Relaxed crystal structures

Sr8Sb4H2O (I4/mmm), relaxed in r2SCAN+rVV10:
{"group": "I4/mmm", "cell": {"a": 4.904, "c": 35.604}, "sites": [["Sr", "4c", 0, 0.5, 0], ["Sr", "4d", 0, 0.5, 0.25], ["Sr", "4e", 0, 0, 0.0833], ["Sr", "4e", 0, 0, 0.3401], ["Sb", "4e", 0, 0, 0.1792], ["Sb", "4e", 0, 0, 0.433], ["O", "2a", 0, 0, 0], ["H", "4e", 0, 0, 0.2716]]}

Sr2MoO5 (P4mm), relaxed in r2SCAN:
{"group": "P4mm", "cell": {"a": 5.757, "c": 3.918}, "sites": [["Sr", "2c", 0.5, 0, 0.53], ["Mo", "1a", 0, 0, -0.016], ["O", "1a", 0, 0, 0.4394], ["O", "4d", 0.2291, 0.2291, -0.0941]]}

Sr3Sb2O2Te4 (C2/m), relaxed in r2SCAN+rVV10:
{"group": "C2/m", "cell": {"a": 14.366, "b": 4.324, "c": 10.29, "beta": 94.75}, "sites": [["Sr", "2a", 0, 0, 0], ["Sr", "4i", 0.3551, 0, 0.5681], ["Sb", "4i", 0.2877, 0, 0.2203], ["O", "4i", 0.2291, 0, 0.3882], ["Te", "4i", 0.0677, 0, 0.6827], ["Te", "4i", 0.3473, 0, 0.8902]]}

Sr3As2O2Te4 (C2), relaxed in r2SCAN+rVV10:
{"group": "C2", "cell": {"a": 14.108, "b": 4.232, "c": 10.045, "beta": 95.62}, "sites": [["Sr", "2a", 0, 0, 0], ["Sr", "4c", 0.3619, 0.0155, 0.5717], ["As", "4c", 0.2812, 0.0235, 0.2304], ["O", "4c", 0.2297, 0.0158, 0.3843], ["Te", "4c", 0.0728, 0.9981, 0.6858], ["Te", "4c", 0.3383, 1.0015, 0.894]]}

Sr3Sb2O3Te3 (R3m), relaxed in r2SCAN+rVV10:
{"group": "R3m", "cell": {"a": 10.276, "c": 9.483}, "sites": [["Sr", "9b", 0.1377, 0.8623, 0.82], ["Sb", "3a", 0, 0, 0.0712], ["Sb", "3a", 0, 0, 0.4492], ["O", "9b", 0.907, 0.093, 0.962], ["Te", "9b", 0.8559, 0.1441, 0.5741]]}

Sr3Bi2O3Te3 (R3m), relaxed in r2SCAN+rVV10:
{"group": "R3m", "cell": {"a": 10.349, "c": 9.503}, "sites": [["Sr", "9b", 0.1352, 0.8648, 0.82], ["Bi", "3a", 0, 0, 0.0819], ["Bi", "3a", 0, 0, 0.4491], ["O", "9b", 0.9041, 0.0959, 0.9608], ["Te", "9b", 0.8525, 0.1475, 0.5769]]}

Sr3Ge2O3Te3 (R3m), relaxed in r2SCAN+rVV10:
{"group": "R3m", "cell": {"a": 10.72, "c": 8.071}, "sites": [["Sr", "9b", 0.1334, 0.8666, 0.738], ["Ge", "3a", 0, 0, 0.0014], ["Ge", "3a", 0, 0, 0.3139], ["O", "9b", 0.9132, 0.0868, 0.9096], ["Te", "9b", 0.8724, 0.1276, 0.4448]]}

Sr3Sn2O3Te3 (R3m), relaxed in r2SCAN:
{"group": "R3m", "cell": {"a": 10.818, "c": 8.52}, "sites": [["Sr", "9b", 0.1343, 0.8657, 0], ["Sn", "3a", 0, 0, 0.2667], ["Sn", "3a", 0, 0, 0.6001], ["O", "9b", 0.9074, 0.0926, 0.1544], ["Te", "9b", 0.8643, 0.1357, 0.7206]]}

Sr3As2O3Te3 (R3m), relaxed in r2SCAN+rVV10:
{"group": "R3m", "cell": {"a": 10.244, "c": 9.039}, "sites": [["Sr", "9b", 0.1409, 0.8591, 0], ["As", "3a", 0, 0, 0.2362], ["As", "3a", 0, 0, 0.6119], ["O", "9b", 0.2459, 0.7541, 0.8084], ["Te", "9b", 0.1977, 0.8023, 0.4001]]}
